Relaxed structures from a DFT study of interstitial As in Ge4Se3S (P-1)

They can include metastable forms and reference structures, such as a clean host or a free molecule. Learned potentials proposed many of the starting structures, and made any amorphous part.

A periodic cell (AsGe32S8Se24, charge -3), relaxed in r2SCAN+rVV10:
65
Lattice="-11.7588 0.0165 -0.0215 3.5389 -2.9523 -10.8487 -3.7098 -11.5476 0.0072" pbc="T T T"
Ge -9.335 -10.634 -9.994
Ge -11.774 -13.431 -9.57
Ge -6.173 -13.008 -9.525
Ge -3.054 -10.561 -9.518
Se -5.452 -10.534 -9.528
Ge -6.898 -7.75 -9.544
Ge -0.866 -7.556 -9.459
Ge -4.719 -5.231 -9.415
Ge 1.319 -4.693 -9.353
Se -4.863 -2.843 -9.39
Se -2.553 -13.712 -9.282
Se -9.354 -8.207 -9.308
Se 0.027 -10.922 -9.218
Se -3.271 -8.075 -9.214
Se -7.254 -5.258 -9.188
Se -1.194 -5.06 -9.204
As -7.885 -11.688 -8.229
S -2.911 -10.941 -7.084
S -4.067 -5.34 -7.058
Se -7.649 -2.161 -7.082
Se -6.42 -7.989 -7.046
Se -0.465 -8.021 -6.966
S -10.142 -4.877 -7.037
Se -1.731 -2.206 -6.968
Ge -5.063 -2.135 -7.003
Ge -2.912 -13.373 -6.761
Ge -9.65 -7.776 -6.793
Ge -12.282 -10.57 -6.733
Ge -3.89 -7.729 -6.733
Ge -7.807 -4.692 -6.724
Ge -1.692 -4.733 -6.726
Ge -6.981 -10.4 -6.303
S -9.372 -10.119 -6.303
Ge -6.827 -12.705 -4.287
Ge -1.894 -7.01 -4.272
Ge -7.942 -6.868 -4.168
Ge 0.432 -4.059 -4.198
Ge -5.481 -3.95 -4.203
Ge -8.997 -1.141 -4.225
Ge -10.273 -9.725 -4.086
Ge -4.352 -9.72 -4.134
Se -5.395 -6.501 -3.881
S -8.964 -3.563 -3.883
S -3.107 -3.577 -3.866
Se -10.186 -12.288 -3.841
Se -4.334 -12.264 -3.849
S -1.948 -9.373 -3.777
Se -11.191 -6.555 -3.755
S -7.919 -9.23 -3.595
Se -2.494 -6.43 -1.793
Se -8.25 -6.362 -1.701
Se -11.872 -3.587 -1.713
Se -5.979 -3.543 -1.661
Se -9.494 -0.717 -1.721
Se -3.6 -0.645 -1.716
Se -4.894 -9.351 -1.638
Ge -8.494 -3.851 -1.481
Ge -2.634 -3.921 -1.496
Ge -13.269 -9.699 -1.364
Ge -4.972 -6.82 -1.38
Ge -7.428 -9.688 -1.271
Se -10.76 -9.42 -1.322
Ge -0.218 -1.091 -1.348
Ge -6.084 -1.014 -1.342
Ge -10.677 -6.914 -1.111

A periodic cell (AsGe32S8Se24, charge -1), relaxed in r2SCAN+rVV10:
65
Lattice="-11.7588 0.0165 -0.0215 3.5389 -2.9523 -10.8487 -3.7098 -11.5476 0.0072" pbc="T T T"
Ge -9.399 -10.477 -9.948
Ge -5.765 -13.569 -9.554
Ge -11.758 -13.366 -9.596
Ge -1.035 -7.672 -9.553
Ge -6.942 -7.695 -9.541
Ge -3.26 -10.67 -9.444
Ge -4.48 -5.009 -9.445
Ge 1.382 -4.705 -9.422
Se -8.278 -14.051 -9.296
Se -2.506 -13.698 -9.271
Se -5.769 -11.01 -9.348
Se -3.516 -8.1 -9.301
Se -9.445 -8.012 -9.295
Se -1.148 -5.135 -9.257
Se -0.057 -10.873 -9.233
Se -7.027 -5.196 -9.2
As -8.455 -11.223 -7.692
S -3.128 -10.889 -7.074
Se -6.435 -8.095 -7.062
S -4.015 -5.268 -7.082
S -10.045 -4.889 -7.108
Se -7.558 -2.181 -7.104
Se -0.645 -7.96 -7.032
Se -1.704 -2.274 -7.031
Ge -6.114 -10.631 -6.867
Ge -5.014 -2.019 -6.856
Ge -3.925 -7.684 -6.803
Ge -9.84 -7.612 -6.787
Ge -1.631 -4.826 -6.76
Ge -2.91 -13.279 -6.739
Ge -12.252 -10.509 -6.73
Ge -7.696 -4.695 -6.728
S -9.765 -10.094 -6.354
Ge -1.972 -7.011 -4.269
Ge -4.316 -9.787 -4.177
Ge -11.314 -3.989 -4.187
Ge -5.473 -3.964 -4.173
Ge -3.13 -1.15 -4.186
Ge -8.989 -1.139 -4.159
Ge -7.946 -6.939 -4.124
Ge -10.285 -9.692 -3.867
Se -11.243 -6.551 -3.866
Se -5.423 -6.519 -3.88
Se -10.184 -12.259 -3.78
Se -4.298 -12.321 -3.842
S -1.926 -9.395 -3.802
S -8.937 -3.567 -3.837
S -3.085 -3.563 -3.843
S -7.875 -9.332 -3.693
Se -2.492 -6.447 -1.767
Se -4.844 -9.377 -1.676
Se -11.85 -3.6 -1.69
Se -5.977 -3.602 -1.664
Se -3.538 -0.697 -1.666
Se -8.353 -6.431 -1.63
Se -9.424 -0.691 -1.648
Ge -2.627 -3.929 -1.474
Ge -13.3 -9.693 -1.4
Ge -7.356 -9.715 -1.365
Se -10.778 -9.345 -1.364
Ge -4.972 -6.849 -1.393
Ge -8.499 -3.904 -1.446
Ge -10.857 -6.792 -1.321
Ge -6.037 -1.086 -1.319
Ge -0.157 -1.092 -1.335

A periodic cell (AsGe32S8Se24, charge +1), relaxed in r2SCAN+rVV10:
65
Lattice="-11.7588 0.0165 -0.0215 3.5389 -2.9523 -10.8487 -3.7098 -11.5476 0.0072" pbc="T T T"
Ge -4.66 -4.64 -9.742
Ge -7.005 -7.528 -9.574
Ge -11.791 -13.375 -9.532
Ge -5.885 -13.432 -9.476
Ge -9.37 -10.342 -9.45
Ge -1.074 -7.722 -9.506
Ge 1.239 -4.761 -9.478
Ge -3.475 -10.64 -9.389
Se -2.548 -13.748 -9.279
Se -3.574 -8.1 -9.265
Se -9.518 -7.783 -9.294
Se -1.275 -5.186 -9.349
Se -8.395 -13.713 -9.217
Se -0.13 -10.851 -9.236
Se -7.117 -5.012 -9.226
Se -5.999 -10.928 -9.134
S -3.9 -5.327 -7.299
S -9.085 -10.415 -7.081
Se -6.52 -7.887 -7.055
S 1.295 -4.977 -7.073
S -3.012 -10.931 -7.024
Se -0.682 -8.005 -6.995
Se -1.687 -2.319 -7.002
Se -7.689 -2.077 -7.006
Ge -2.902 -13.369 -6.769
Ge -8.789 -12.989 -6.753
Ge -4.008 -7.72 -6.784
Ge -1.278 -4.846 -6.802
Ge -0.619 -10.558 -6.721
Ge -6.7 -10.387 -6.671
Ge -9.986 -7.361 -6.74
Ge -7.732 -4.73 -6.749
As -5.349 -4 -6.237
Ge -10.29 -9.687 -4.153
Ge -11.322 -4.01 -4.174
Ge -8.991 -1.169 -4.236
Ge -4.345 -9.823 -4.135
Ge -2.007 -7.009 -4.132
Ge -7.925 -6.895 -4.1
Ge -3.074 -1.258 -4.142
Se -10.188 -12.26 -3.923
S -8.926 -3.599 -3.894
Se -4.297 -12.362 -3.811
S -1.97 -9.421 -3.773
S -7.889 -9.292 -3.813
Se -11.242 -6.544 -3.829
Ge -5.04 -4.318 -3.845
Se -5.309 -6.688 -3.695
S -2.871 -3.683 -3.617
Se -5.988 -3.557 -1.751
Se -3.588 -0.665 -1.669
Se -4.862 -9.472 -1.62
Se -10.755 -9.381 -1.634
Se -2.379 -6.58 -1.563
Se -8.342 -6.433 -1.605
Se -11.739 -3.638 -1.635
Se -9.427 -0.714 -1.648
Ge -8.543 -3.908 -1.534
Ge -13.279 -9.721 -1.404
Ge -7.407 -9.685 -1.428
Ge -6.07 -0.981 -1.448
Ge -10.837 -6.85 -1.297
Ge -0.163 -1.124 -1.293
Ge -2.448 -4.07 -1.157
Ge -4.858 -6.994 -1.13

A periodic cell (AsGe32S8Se24, charge +1, atomic moments summing to 1.2 μB), relaxed in r2SCAN+rVV10:
65
Lattice="-11.7588 0.0165 -0.0215 3.5389 -2.9523 -10.8487 -3.7098 -11.5476 0.0072" pbc="T T T"
Ge -4.69 -4.63 -9.883
Ge -11.824 -13.352 -9.599
Ge -5.869 -13.449 -9.483
Ge -9.345 -10.418 -9.467
Ge -1.059 -7.724 -9.541
Ge -7.003 -7.593 -9.548
Ge 1.324 -4.79 -9.478
Ge -3.426 -10.668 -9.424
Se -2.55 -13.78 -9.261
Se -8.411 -13.714 -9.276
Se -3.558 -8.144 -9.27
Se -1.17 -5.171 -9.317
Se -7.127 -5.056 -9.28
Se -5.95 -10.941 -9.176
Se -0.106 -10.853 -9.212
Se -9.502 -7.88 -9.226
S -3.794 -5.37 -7.49
S -8.94 -10.679 -7.096
S -10.311 -5.028 -7.072
Se -7.726 -2.105 -7.051
S -2.997 -10.94 -7.039
Se -0.689 -7.999 -6.998
Se -6.495 -7.927 -7.044
Se -1.704 -2.305 -6.996
Ge -8.904 -13.215 -6.84
Ge -3.961 -7.73 -6.805
Ge -1.293 -4.829 -6.808
Ge -7.702 -4.675 -6.834
Ge -2.908 -13.361 -6.741
Ge -6.559 -10.456 -6.709
Ge -0.616 -10.545 -6.703
Ge -9.985 -7.431 -6.693
As -5.247 -4.196 -6.262
Ge -8.963 -1.193 -4.189
Ge -4.368 -9.762 -4.115
Ge -10.237 -9.739 -4.145
Ge -2.037 -6.952 -4.129
Ge -7.925 -6.891 -4.1
Ge -11.287 -3.983 -4.138
Ge -3.13 -1.184 -4.108
Se -10.169 -12.322 -3.845
Se -4.329 -12.301 -3.821
S -1.983 -9.37 -3.784
S -7.859 -9.306 -3.796
Se -11.262 -6.523 -3.84
Ge -5.335 -4.03 -3.761
S -8.893 -3.596 -3.805
Se -5.376 -6.518 -3.712
S -3.026 -3.592 -3.634
Se -10.765 -9.364 -1.65
Se -9.445 -0.681 -1.661
Se -4.884 -9.392 -1.615
Se -2.426 -6.507 -1.592
Se -8.352 -6.442 -1.599
Se -11.8 -3.604 -1.64
Se -3.579 -0.647 -1.624
Ge -13.289 -9.677 -1.433
Ge -7.415 -9.662 -1.408
Ge -8.555 -3.92 -1.406
Se -6.017 -3.537 -1.388
Ge -10.848 -6.842 -1.322
Ge -2.525 -3.989 -1.264
Ge -0.191 -1.092 -1.323
Ge -6.071 -0.973 -1.331
Ge -4.917 -6.895 -1.218

A periodic cell (AsGe32S8Se24, charge +3), relaxed in r2SCAN+rVV10:
65
Lattice="-11.7588 0.0165 -0.0215 3.5389 -2.9523 -10.8487 -3.7098 -11.5476 0.0072" pbc="T T T"
Ge -4.799 -4.555 -10.606
Ge -5.861 -13.483 -9.498
Ge -11.819 -13.351 -9.537
Ge -3.459 -10.64 -9.491
Ge -6.892 -7.684 -9.518
Ge -1.002 -7.736 -9.52
Ge -9.344 -10.564 -9.393
Ge 1.501 -4.807 -9.398
Se -3.528 -8.127 -9.295
Se -1.005 -5.173 -9.281
Se -6.922 -5.08 -9.253
Se -8.421 -13.924 -9.232
Se -2.531 -13.822 -9.228
Se -5.998 -10.953 -9.217
Se -0.126 -10.861 -9.207
Se -9.406 -8.013 -9.213
S -3.746 -5.398 -7.492
As -5.508 -3.97 -7.433
S -3.04 -10.93 -7.1
S -8.903 -10.751 -6.966
Se -0.643 -7.995 -7.002
Se -6.48 -7.946 -7.039
S -10.093 -5.136 -6.978
Se -1.781 -2.256 -7.024
Se -7.777 -2.073 -6.921
Ge -2.978 -13.321 -6.753
Ge -3.954 -7.724 -6.791
Ge -1.491 -4.769 -6.77
Ge -6.48 -10.487 -6.715
Ge -0.67 -10.529 -6.731
Ge -9.896 -7.573 -6.699
Ge -9.073 -12.936 -6.024
Ge -8.008 -4.539 -5.988
Ge -12.728 -12.697 -4.463
Ge -7.859 -6.931 -4.152
Ge -2.041 -6.94 -4.154
Ge -4.388 -9.726 -4.126
Ge -10.277 -9.6 -4.121
Ge -5.362 -4.005 -4.056
Ge 0.314 -4.016 -4.117
Ge -3.095 -1.206 -4.127
Se -4.337 -12.294 -3.859
Se -5.352 -6.519 -3.86
S -8.986 -3.566 -3.916
Se -10.246 -12.205 -3.85
S -2.002 -9.354 -3.79
S -7.872 -9.31 -3.814
Se -11.281 -6.512 -3.808
S -3.009 -3.601 -3.783
Se -9.515 -0.612 -1.809
Se -8.322 -6.483 -1.671
Se -3.5 -0.682 -1.659
Se -4.9 -9.378 -1.628
Se -10.81 -9.342 -1.618
Se -2.437 -6.492 -1.632
Se -11.801 -3.572 -1.643
Se -5.89 -3.636 -1.621
Ge -7.42 -9.667 -1.419
Ge -13.344 -9.597 -1.448
Ge -8.393 -4.006 -1.447
Ge -2.554 -3.973 -1.372
Ge -0.249 -1.065 -1.355
Ge -10.851 -6.815 -1.296
Ge -4.935 -6.849 -1.315
Ge -5.917 -1.138 -1.289

A periodic cell (AsGe32S8Se24, atomic moments summing to 0.7 μB), relaxed in r2SCAN+rVV10:
65
Lattice="-11.7588 0.0165 -0.0215 3.5389 -2.9523 -10.8487 -3.7098 -11.5476 0.0072" pbc="T T T"
Ge -9.452 -10.396 -9.938
Ge -5.769 -13.565 -9.564
Ge -11.763 -13.369 -9.594
Ge -6.936 -7.689 -9.546
Ge -1.036 -7.665 -9.539
Ge -4.479 -5.006 -9.451
Se -5.797 -11.008 -9.355
Ge -3.288 -10.651 -9.443
Ge 1.371 -4.701 -9.437
Se -8.279 -14.037 -9.322
Se -2.51 -13.693 -9.264
Se -3.521 -8.086 -9.292
Se -9.452 -7.959 -9.285
Se -0.085 -10.867 -9.233
Se -7.02 -5.193 -9.198
Se -1.151 -5.134 -9.245
As -8.439 -11.216 -7.651
S -3.149 -10.884 -7.077
Se -6.431 -8.097 -7.063
S -4.033 -5.246 -7.082
S -10.04 -4.892 -7.113
Se -7.561 -2.188 -7.096
Se -0.643 -7.949 -7.014
Se -1.724 -2.269 -7.037
Ge -6.091 -10.619 -6.864
Ge -5.034 -2.036 -6.892
Ge -3.932 -7.664 -6.792
Ge -9.855 -7.53 -6.785
Ge -2.932 -13.281 -6.732
Ge -12.273 -10.504 -6.732
Ge -1.651 -4.822 -6.747
Ge -7.684 -4.702 -6.725
S -9.774 -10.05 -6.386
Ge -4.315 -9.79 -4.172
Ge -1.972 -7.018 -4.24
Ge -11.315 -3.994 -4.182
Ge -5.455 -3.981 -4.172
Ge -3.112 -1.176 -4.187
Ge -8.991 -1.143 -4.156
Ge -7.94 -6.944 -4.12
Se -4.286 -12.328 -3.857
Ge -10.227 -9.738 -3.89
Se -5.419 -6.526 -3.874
Se -10.171 -12.275 -3.795
S -1.917 -9.407 -3.799
Se -11.244 -6.556 -3.837
S -8.934 -3.573 -3.843
S -3.066 -3.59 -3.836
S -7.849 -9.347 -3.718
Se -4.844 -9.386 -1.673
Se -2.49 -6.473 -1.718
Se -11.842 -3.606 -1.686
Se -5.964 -3.615 -1.672
Se -9.421 -0.7 -1.651
Se -3.524 -0.716 -1.669
Se -8.35 -6.437 -1.628
Ge -8.49 -3.903 -1.452
Ge -2.617 -3.933 -1.467
Ge -13.296 -9.714 -1.42
Ge -7.348 -9.734 -1.373
Se -10.772 -9.359 -1.411
Ge -4.982 -6.861 -1.378
Ge -10.844 -6.806 -1.309
Ge -6.018 -1.096 -1.326
Ge -0.161 -1.098 -1.349

A periodic cell (AsGe32S8Se24, charge +2, atomic moments summing to 0.6 μB), relaxed in r2SCAN+rVV10:
65
Lattice="-11.7588 0.0165 -0.0215 3.5389 -2.9523 -10.8487 -3.7098 -11.5476 0.0072" pbc="T T T"
Ge -4.876 -4.639 -10.533
Ge -6.955 -7.608 -9.624
Ge -5.84 -13.499 -9.505
Ge -11.788 -13.385 -9.489
Ge -3.477 -10.56 -9.503
Ge -1.047 -7.716 -9.532
Ge 1.42 -4.808 -9.453
Ge -9.35 -10.536 -9.447
Se -7.051 -5.103 -9.381
Se -8.384 -13.94 -9.291
Se -2.519 -13.803 -9.252
Se -3.57 -8.024 -9.292
Se -1.117 -5.171 -9.295
Se -5.984 -10.957 -9.238
Se -0.118 -10.873 -9.211
Se -9.456 -7.984 -9.248
As -5.319 -3.667 -7.259
S -3.046 -10.9 -7.108
Se -6.484 -7.906 -7.103
S -8.857 -10.74 -7.029
Se -0.658 -7.977 -7.008
S -10.089 -5.11 -7.042
Se -1.74 -2.273 -7.025
S -3.752 -5.298 -6.925
Se -7.738 -2.047 -6.909
Ge -2.958 -13.298 -6.781
Ge -6.456 -10.432 -6.757
Ge -3.975 -7.723 -6.794
Ge -1.409 -4.801 -6.774
Ge -0.667 -10.514 -6.736
Ge -9.906 -7.54 -6.727
Ge -7.916 -4.518 -6.158
Ge -8.89 -12.853 -5.924
Ge -12.76 -12.737 -4.474
Ge -2.042 -6.98 -4.156
Ge -7.869 -6.948 -4.165
Ge 0.342 -4.053 -4.189
Ge -4.392 -9.782 -4.149
Ge -10.298 -9.624 -4.111
Ge -5.337 -4.046 -4.075
Ge -3.069 -1.216 -4.054
S -8.964 -3.602 -3.97
Se -4.323 -12.331 -3.806
Se -10.284 -12.213 -3.811
S -2 -9.393 -3.799
S -7.889 -9.336 -3.815
Se -11.274 -6.55 -3.84
Se -5.357 -6.55 -3.829
S -2.995 -3.605 -3.743
Se -9.506 -0.661 -1.801
Se -8.342 -6.484 -1.674
Se -11.786 -3.651 -1.696
Se -5.928 -3.629 -1.655
Se -10.813 -9.355 -1.618
Se -4.903 -9.403 -1.646
Se -2.446 -6.526 -1.627
Se -3.557 -0.69 -1.626
Ge -13.349 -9.647 -1.452
Ge -8.43 -3.993 -1.514
Ge -7.423 -9.673 -1.428
Ge -4.946 -6.881 -1.294
Ge -10.862 -6.821 -1.308
Ge -2.529 -4.011 -1.343
Ge -5.998 -1.122 -1.281
Ge -0.192 -1.177 -1.231

A periodic cell (AsGe32S8Se24, charge +3), relaxed in r2SCAN+rVV10:
65
Lattice="-11.7588 0.0165 -0.0215 3.5389 -2.9523 -10.8487 -3.7098 -11.5476 0.0072" pbc="T T T"
Ge -3.669 -10.375 -10.678
Ge -11.688 -13.459 -9.556
Ge -7.026 -7.55 -9.597
Ge -5.777 -13.496 -9.512
Ge -9.238 -10.519 -9.471
Ge -0.993 -7.716 -9.515
Ge 1.326 -4.772 -9.508
Ge -4.528 -4.784 -9.399
Se -2.459 -13.776 -9.293
Se -5.774 -10.893 -9.309
Se -0.009 -10.916 -9.307
Se -3.545 -8.196 -9.316
Se -9.501 -7.982 -9.278
Se -8.295 -13.783 -9.209
Se -1.191 -5.18 -9.227
Se -7.075 -5.051 -9.232
As -4.385 -9.725 -7.518
S -10.009 -5.085 -7.134
S -8.995 -10.877 -7.029
Se -0.657 -8.034 -7.026
Se -6.694 -7.823 -6.96
S -4.086 -4.995 -6.976
Se -7.593 -2.165 -7.037
Se -1.64 -2.196 -7.034
S -2.687 -11.111 -6.873
Ge -12.081 -10.536 -6.809
Ge -9.918 -7.482 -6.796
Ge -7.632 -4.702 -6.76
Ge 0.888 -2.004 -6.793
Ge -8.795 -13.306 -6.708
Ge -1.663 -4.739 -6.725
Ge -6.889 -10.261 -6.057
Ge -4.274 -7.19 -6.057
Ge -7.926 -6.911 -4.481
Ge -3.023 -1.175 -4.173
Ge -10.364 -9.761 -4.142
Ge -4.183 -9.849 -4.13
Ge -1.973 -7.018 -4.126
Ge 0.425 -3.955 -4.117
Ge -5.449 -3.823 -4.142
Ge -9.007 -1.142 -4.143
S -7.879 -9.338 -3.962
Se -11.269 -6.513 -3.876
Se -5.431 -6.433 -3.89
Se -10.191 -12.271 -3.822
Se -4.23 -12.35 -3.805
S -8.946 -3.563 -3.819
S -3.048 -3.553 -3.814
S -1.848 -9.405 -3.746
Se -8.405 -6.391 -1.836
Se -4.785 -9.422 -1.7
Se -2.401 -6.482 -1.662
Se -3.513 -0.703 -1.69
Se -10.68 -9.353 -1.632
Se -11.836 -3.609 -1.625
Se -5.989 -3.565 -1.64
Se -9.375 -0.712 -1.618
Ge -7.284 -9.77 -1.532
Ge -8.517 -3.824 -1.461
Ge -13.19 -9.737 -1.353
Ge -10.892 -6.837 -1.368
Ge -2.602 -3.919 -1.42
Ge -4.826 -6.936 -1.346
Ge -0.118 -1.089 -1.27
Ge -6.036 -1.032 -1.322

A periodic cell (AsGe32S8Se24, charge +3), relaxed in r2SCAN+rVV10:
65
Lattice="-11.7588 0.0165 -0.0215 3.5389 -2.9523 -10.8487 -3.7098 -11.5476 0.0072" pbc="T T T"
Ge -0.46 -13.103 -10.315
Ge -9.745 -10.062 -10.341
Ge -1.148 -7.635 -9.572
Ge -6.983 -7.634 -9.543
Ge 1.392 -4.79 -9.452
Ge -5.721 -13.484 -9.449
Ge -3.497 -10.586 -9.387
Ge -4.488 -4.919 -9.382
Se -0.347 -10.695 -9.287
Se -9.517 -7.837 -9.264
Se -2.608 -13.774 -9.237
Se -6.029 -10.971 -9.216
Se -3.627 -8.064 -9.229
Se -7.003 -5.101 -9.212
Se -1.138 -5.123 -9.194
As -9.841 -12.464 -8.796
Se -4.334 -2.528 -8.575
S -9.901 -5.088 -7.066
S -8.939 -11.076 -7.042
Se -6.564 -8.046 -7.028
Se -0.657 -7.939 -6.968
S -4.031 -5.294 -7.006
Se -7.521 -2.121 -7.041
S -3.027 -10.933 -6.935
Se -1.564 -2.262 -6.936
Ge -6.504 -10.607 -6.778
Ge -4.039 -7.661 -6.751
Ge -0.609 -10.491 -6.668
Ge -9.858 -7.498 -6.683
Ge -1.637 -4.816 -6.711
Ge -7.509 -4.739 -6.748
Ge 0.943 -1.84 -6.671
Ge -5.302 -1.653 -5.753
Ge -4.154 -9.969 -4.614
Ge -1.83 -7.115 -4.622
Ge -10.26 -9.645 -4.066
Ge -7.933 -6.907 -4.123
Ge -11.286 -3.944 -4.142
Ge -9.046 -1.134 -4.058
S -1.84 -9.497 -3.984
Ge -5.411 -4.001 -4.013
Ge -3.061 -1.215 -4.042
Se -11.218 -6.516 -3.86
Se -4.254 -12.381 -3.804
S -7.867 -9.319 -3.781
Se -5.406 -6.525 -3.78
S -8.907 -3.537 -3.769
Se -10.245 -12.197 -3.68
S -3.029 -3.611 -3.719
Se -4.933 -9.325 -1.712
Se -2.569 -6.413 -1.678
Ge -13.322 -9.668 -1.613
Se -10.808 -9.343 -1.583
Se -8.415 -6.426 -1.61
Se -11.83 -3.588 -1.632
Se -5.962 -3.596 -1.553
Se -3.503 -0.678 -1.583
Se -9.399 -0.647 -1.561
Ge -7.457 -9.682 -1.414
Ge -8.522 -3.885 -1.394
Ge -10.892 -6.823 -1.35
Ge -5.064 -6.807 -1.268
Ge -2.604 -3.872 -1.35
Ge -0.118 -1.086 -1.283
Ge -5.951 -1.099 -1.118

A periodic cell (AsGe32S8Se24, charge +2, atomic moments summing to 0.6 μB), relaxed in r2SCAN+rVV10:
65
Lattice="-11.7588 0.0165 -0.0215 3.5389 -2.9523 -10.8487 -3.7098 -11.5476 0.0072" pbc="T T T"
As -3.449 -12.726 -10.163
Ge -7.002 -7.648 -9.644
Ge -9.388 -10.564 -9.469
Ge -1.01 -7.737 -9.537
Ge -4.57 -4.755 -9.523
Ge -11.505 -13.498 -9.392
Ge -5.871 -13.365 -9.389
Ge 1.391 -4.936 -9.369
Se -8.516 -13.771 -9.283
Se -3.547 -8.167 -9.274
Se -9.498 -8.018 -9.285
Se -7.08 -5.115 -9.281
Se -0.14 -10.986 -9.226
Se -6.131 -10.849 -9.155
Se -1.138 -5.181 -9.219
Ge -3.713 -10.58 -8.981
Se 1.495 -2.449 -8.615
S -9.012 -10.913 -7.067
Se -6.574 -7.924 -7.11
S -4.092 -5.131 -7.137
Se -0.626 -8.041 -7.035
S -9.914 -5.238 -7.041
Se -7.527 -2.251 -6.922
Se -1.781 -2.217 -6.949
S -3.036 -10.885 -6.826
Ge -9.854 -7.64 -6.76
Ge -8.752 -13.338 -6.735
Ge -12.3 -10.542 -6.744
Ge -4.071 -7.521 -6.713
Ge -7.515 -4.839 -6.75
Ge -1.713 -4.796 -6.734
Ge -6.69 -10.422 -6.577
Ge 0.571 -1.695 -6.053
Ge -10.337 -9.752 -4.243
Ge -4.313 -9.681 -4.228
S -7.907 -9.296 -4.189
Ge -2.017 -6.919 -4.166
Ge -7.935 -6.816 -4.246
Ge -3.157 -1.169 -4.183
Ge -11.265 -3.975 -4.122
Ge -5.439 -3.913 -4.149
Ge -8.974 -1.186 -4.096
Se -11.259 -6.496 -3.878
Se -5.405 -6.457 -3.923
Se -10.198 -12.28 -3.841
Se -4.357 -12.228 -3.793
S -1.941 -9.339 -3.825
S -8.898 -3.591 -3.786
S -3.044 -3.567 -3.84
Ge -7.422 -9.628 -1.886
Se -4.901 -9.317 -1.8
Se -10.724 -9.364 -1.715
Se -8.31 -6.506 -1.699
Se -2.488 -6.435 -1.68
Se -11.841 -3.562 -1.669
Se -3.553 -0.615 -1.694
Se -5.94 -3.567 -1.642
Se -9.422 -0.678 -1.633
Ge -13.25 -9.669 -1.478
Ge -2.623 -3.904 -1.477
Ge -10.807 -6.846 -1.375
Ge -4.993 -6.79 -1.423
Ge -8.446 -3.969 -1.421
Ge -6.051 -1.03 -1.327
Ge -0.143 -1.08 -1.247

A periodic cell (AsGe32S8Se24, charge +2, atomic moments summing to 0.6 μB), relaxed in r2SCAN+rVV10:
65
Lattice="-11.7588 0.0165 -0.0215 3.5389 -2.9523 -10.8487 -3.7098 -11.5476 0.0072" pbc="T T T"
Ge -11.811 -13.408 -9.594
Ge -5.876 -13.465 -9.539
Ge -6.985 -7.716 -9.456
Ge -1.167 -7.639 -9.482
Ge -9.335 -10.587 -9.41
Ge -3.5 -10.496 -9.444
Ge 1.271 -4.815 -9.397
Se -8.399 -13.876 -9.212
Se -2.534 -13.81 -9.223
Se -5.999 -10.925 -9.233
Se -0.105 -10.932 -9.191
Se -9.479 -8.062 -9.209
Se -3.656 -7.954 -9.162
Se -7.109 -5.163 -9.165
Se -1.266 -5.116 -9.145
Ge -4.64 -4.82 -9.086
S -3.041 -10.897 -7.078
S -8.885 -10.949 -7.047
Se -6.558 -8.02 -6.966
Se -0.692 -8.006 -6.984
S -10.021 -5.169 -7.042
Se -7.588 -2.27 -7.04
Se -1.745 -2.205 -7.013
Ge -2.958 -13.297 -6.758
Ge -8.767 -13.343 -6.694
Ge -6.497 -10.573 -6.729
Ge -0.67 -10.521 -6.736
Ge -9.934 -7.598 -6.712
S -4.111 -5.164 -6.748
Ge -7.634 -4.835 -6.692
Ge -4.036 -7.627 -6.609
Ge -1.697 -4.743 -6.633
Ge -12.452 -12.803 -4.748
Ge 0.367 -4.083 -4.334
Ge -5.324 -4.01 -4.177
Ge -3.02 -1.145 -4.241
Ge -10.188 -9.753 -4.134
Ge -4.371 -9.708 -4.083
Ge -7.933 -6.916 -4.14
Ge -2.144 -6.884 -4.074
S -8.927 -3.657 -4.078
Se -10.041 -12.32 -3.917
Se -4.232 -12.286 -3.908
Se -11.366 -6.565 -3.871
S -2.928 -3.566 -3.877
Se -5.432 -6.546 -3.771
S -7.84 -9.302 -3.723
S -2.006 -9.278 -3.75
Se -9.559 -0.573 -2.065
Ge -9.216 -3.951 -1.831
Se -11.696 -3.651 -1.74
Se -3.277 -0.671 -1.676
Se -10.768 -9.393 -1.64
Se -4.84 -9.374 -1.579
Se -2.572 -6.369 -1.57
Se -8.517 -6.257 -1.594
Se -5.55 -3.655 -1.607
Ge -2.912 -3.829 -1.465
Ge -5.777 -1.145 -1.469
Ge -7.33 -9.725 -1.351
Ge -13.275 -9.608 -1.412
Ge -0.271 -1.137 -1.424
Ge -11.005 -6.875 -1.341
Ge -5.018 -6.84 -1.252
As -8.125 -2.008 -0.831
